Relaxed point defects in Na5Hf4Au3O12 (Cmcm)

Each is one defect in a periodic cell, named by the atoms that it adds and removes. Nearby atoms may have rearranged, and its site needn't be the most stable one. Unless it was free, the lattice is the bulk crystal's, which may come from another functional.

Au in place of one Hf atom (Au19Hf23Na30O72, charge -2, atomic moments summing to 1 μB), loosely relaxed in r2SCAN:
144
Lattice="-9.7892 0 0 -4.8946 8.4959 0 0 0 -23.3296" pbc="T T T"
Na -3.387 0.063 -23.266
Na -11.301 2.872 -23.254
Na -9.809 5.681 -23.295
Na -6.441 0.052 -23.243
Na -5.01 2.804 -23.167
Na -8.253 2.946 -23.161
Na -6.362 5.618 -23.181
Na -4.883 8.436 -23.238
O -4.543 4.655 -22.021
O -8.167 4.956 -21.859
O -9.83 1.656 -21.767
O -6.783 1.862 -21.793
O -3.073 2.004 -21.781
O -9.832 7.391 -21.768
O -12.861 7.642 -21.759
O -6.773 7.688 -21.782
O -11.517 4.86 -21.741
Hf -3.317 3.825 -20.735
Hf -8.179 6.614 -20.665
Hf -8.188 0.975 -20.595
Hf -1.661 0.955 -20.61
Au -6.651 3.832 -20.634
Hf -11.445 6.624 -20.647
Na -4.91 6.529 -20.495
Na -4.966 1.015 -20.365
Na -9.781 3.82 -20.357
O -0.088 0.085 -19.587
O -1.836 2.722 -19.566
O -12.849 5.548 -19.551
O -8.031 8.428 -19.561
O -4.858 3.111 -19.55
O -6.758 5.709 -19.5
O -9.804 5.958 -19.524
O -11.656 8.375 -19.517
O -8.36 2.456 -19.325
Au -0.062 0.102 -17.535
Au -1.802 2.751 -17.53
Au -4.938 3.084 -17.534
Au -12.886 5.565 -17.513
Au -6.711 5.604 -17.492
Au -9.809 5.885 -17.488
Au -11.621 8.417 -17.487
Au -8.033 8.421 -17.522
Au -8.165 2.678 -17.384
O -9.794 0.282 -15.44
O -7.95 2.729 -15.351
O -1.878 2.706 -15.448
O -4.923 3.135 -15.441
O -12.825 5.538 -15.436
O -6.771 5.527 -15.415
O -9.802 5.945 -15.415
O -11.671 8.37 -15.42
O -7.94 8.364 -15.447
Na -4.912 0.964 -14.839
Na -4.904 6.619 -14.818
Na -9.816 3.794 -14.74
Hf -1.649 0.946 -14.368
Hf -3.275 3.778 -14.36
Hf -8.164 0.948 -14.327
Hf -6.536 3.785 -14.312
Hf -11.438 6.616 -14.334
Hf -8.158 6.618 -14.34
O -9.809 1.663 -13.21
O -6.728 2.004 -13.196
O -3.066 2.016 -13.235
O -4.89 4.499 -13.194
O -11.632 4.839 -13.228
O -7.959 4.861 -13.195
O -9.798 7.329 -13.204
O -12.861 7.674 -13.203
O -6.737 7.685 -13.225
Na -6.398 0.019 -11.708
Na -3.386 0.021 -11.709
Na -11.301 2.849 -11.715
Na -8.276 2.828 -11.674
Na -4.888 2.795 -11.702
Na -9.777 5.643 -11.691
Na -6.398 5.684 -11.699
Na -3.387 5.674 -11.704
Na -4.906 8.463 -11.709
O -7.932 0.803 -10.097
O -1.834 0.793 -10.101
O -4.88 1.155 -10.109
O -6.722 3.628 -10.092
O -3.039 3.626 -10.101
O -9.772 3.986 -10.113
O -11.619 6.459 -10.107
O -7.933 6.461 -10.092
O -4.884 6.819 -10.116
Hf -6.516 1.868 -8.985
Hf -3.24 1.867 -8.991
Hf -11.413 4.698 -8.999
Hf -8.134 4.7 -8.987
Hf -13.03 7.533 -9.002
Hf -6.519 7.532 -8.989
Na -9.767 1.863 -8.657
Na -4.876 4.695 -8.656
Na -9.768 7.529 -8.655
O -6.726 0.098 -7.895
O -3.03 0.103 -7.886
O -4.876 2.551 -7.891
O -7.926 2.934 -7.884
O -1.828 2.934 -7.898
O -9.776 5.386 -7.902
O -12.822 5.766 -7.901
O -6.725 5.767 -7.885
O -4.876 8.215 -7.902
Au -6.649 0.083 -5.842
Au -3.092 0.064 -5.827
Au -4.858 2.647 -5.828
Au -7.992 2.892 -5.826
Au -1.751 2.898 -5.846
Au -9.743 5.479 -5.845
Au -12.892 5.714 -5.847
Au -6.639 5.734 -5.827
Au -4.865 8.316 -5.844
O -6.689 0.123 -3.802
O -3.026 0.114 -3.783
O -4.864 2.589 -3.779
O -7.919 2.944 -3.781
O -1.791 2.926 -3.806
O -9.735 5.413 -3.802
O -12.829 5.765 -3.807
O -6.685 5.766 -3.782
O -4.869 8.253 -3.799
Na -9.752 1.875 -2.904
Na -4.853 4.71 -2.871
Na -9.754 7.541 -2.936
Hf -6.5 1.883 -2.665
Hf -3.227 1.891 -2.669
Hf -11.384 4.711 -2.719
Hf -8.114 4.716 -2.662
Hf -13.013 7.549 -2.71
Hf -6.5 7.542 -2.669
O -7.915 0.798 -1.607
O -1.818 0.811 -1.587
O -4.864 1.193 -1.563
O -6.723 3.633 -1.569
O -2.98 3.649 -1.62
O -9.764 4.015 -1.588
O -11.576 6.486 -1.638
O -7.907 6.475 -1.586
O -4.849 6.857 -1.595
Na -13.016 5.735 -0.011
